Relaxed surfaces of Ni8Sn4Te7As (P63mc)

Miller indices refer to the conventional cell with roughly a = 7.7 Å, c = 16.2 Å. A slab's termination, or an adsorbate's site, needn't be the most stable one. Unless it was free, the lattice is the bulk crystal's, which may come from another functional.

A (0001) slab (2 As, 16 Ni, 8 Sn and 14 Te atoms), relaxed in r2SCAN with the first 16 atoms held:
40
Lattice="7.7244 0 0 -3.8622 6.6896 0 0 0 27.4861" pbc="T T F"
Ni 0 0 11.029
Ni 3.862 0.03 11.063
Ni 1.957 3.33 11.063
Ni 5.768 3.33 11.063
As 3.862 2.23 11.955
Te 0 2.224 12.266
Te -1.936 5.578 12.266
Te 1.936 5.578 12.266
Te 1.944 1.122 15.221
Te 5.78 1.122 15.221
Te 3.862 4.445 15.221
Te 0 4.46 15.231
Ni -1.925 3.348 16.44
Ni 1.925 3.348 16.44
Ni 0 6.683 16.44
Ni 0 0 16.453
Te 0 2.225 7.116
Te 3.862 2.23 7.114
Te -1.935 5.577 7.116
Te 1.935 5.577 7.116
Ni 3.862 0.001 8.339
Ni -1.932 3.344 8.339
Ni 1.932 3.344 8.339
Ni 0 0 8.384
Sn 1.943 1.122 9.689
Sn 5.781 1.122 9.689
Sn 3.862 4.445 9.689
Sn 0 4.46 9.663
Sn 0 2.225 17.814
Sn 3.862 2.23 17.784
Sn -1.935 5.577 17.814
Sn 1.935 5.577 17.814
Ni 0 0 19.131
Ni -1.92 3.351 19.162
Ni 1.92 3.351 19.162
Ni 0 6.676 19.162
As 0 4.46 19.924
Te 1.923 1.11 20.397
Te 5.801 1.11 20.397
Te 3.862 4.469 20.397

A (0001) slab with CO2H added as an adsorbate (2 As, 1 C, 1 H, 16 Ni, 2 O, 8 Sn and 14 Te atoms), relaxed in r2SCAN with the first 28 atoms held:
44
Lattice="7.7244 0 0 -3.8622 6.6896 0 0 0 27.4861" pbc="T T F"
Te 0 2.225 5.866
Te 3.862 2.23 5.864
Te -1.935 5.577 5.866
Te 1.935 5.577 5.866
Ni 0 0 7.134
Ni 3.862 0.001 7.089
Ni -1.932 3.344 7.089
Ni 1.932 3.344 7.089
Sn 1.943 1.122 8.439
Sn 5.781 1.122 8.439
Sn 3.862 4.445 8.439
Sn 0 4.46 8.413
Ni 0 0 9.779
Ni 3.862 0.03 9.813
Ni 1.957 3.33 9.813
Ni 5.768 3.33 9.813
As 3.862 2.23 10.705
Te 0 2.224 11.016
Te -1.936 5.578 11.016
Te 1.936 5.578 11.016
Te 1.944 1.122 13.971
Te 5.78 1.122 13.971
Te 3.862 4.445 13.971
Te 0 4.46 13.981
Ni 0 0 15.203
Ni -1.925 3.348 15.19
Ni 1.925 3.348 15.19
Ni 0 6.683 15.19
Sn -0.002 2.211 16.548
Sn 3.864 2.227 16.56
Sn -1.949 5.586 16.557
Sn 1.948 5.588 16.555
Ni -0.002 0.003 17.89
Ni -1.919 3.351 17.884
Ni 1.919 3.352 17.879
Ni -0.001 6.673 17.891
As 0.004 4.458 18.747
Te 1.926 1.125 19.127
Te 5.794 1.12 19.131
Te 3.86 4.461 19.132
C -0.01 4.272 20.781
H -0.241 6.156 20.885
O 0.1 3.197 21.289
O -0.156 5.395 21.483

A (0001) slab with CO2H added as an adsorbate (2 As, 1 C, 1 H, 16 Ni, 2 O, 8 Sn and 14 Te atoms), relaxed in r2SCAN with the first 28 atoms held:
44
Lattice="7.7244 0 0 -3.8622 6.6896 0 0 0 27.4861" pbc="T T F"
Te 0 2.225 5.866
Te 3.862 2.23 5.864
Te -1.935 5.577 5.866
Te 1.935 5.577 5.866
Ni 0 0 7.134
Ni 3.862 0.001 7.089
Ni -1.932 3.344 7.089
Ni 1.932 3.344 7.089
Sn 1.943 1.122 8.439
Sn 5.781 1.122 8.439
Sn 3.862 4.445 8.439
Sn 0 4.46 8.413
Ni 0 0 9.779
Ni 3.862 0.03 9.813
Ni 1.957 3.33 9.813
Ni 5.768 3.33 9.813
As 3.862 2.23 10.705
Te 0 2.224 11.016
Te -1.936 5.578 11.016
Te 1.936 5.578 11.016
Te 1.944 1.122 13.971
Te 5.78 1.122 13.971
Te 3.862 4.445 13.971
Te 0 4.46 13.981
Ni 0 0 15.203
Ni -1.925 3.348 15.19
Ni 1.925 3.348 15.19
Ni 0 6.683 15.19
Sn 0.007 2.198 16.544
Sn -1.955 5.596 16.544
Sn 3.86 2.228 16.554
Sn 1.956 5.589 16.555
Ni -1.908 3.358 17.842
Ni 1.916 3.354 17.899
Ni 0 6.671 17.9
Ni 3.861 6.689 17.897
As -0.016 4.449 18.719
Te 1.93 1.114 19.144
Te 5.796 1.141 19.116
Te 3.885 4.449 19.116
O -0.319 4.268 20.585
O 1.562 5.361 21.202
C 0.542 4.766 21.454
H 0.202 4.563 22.482
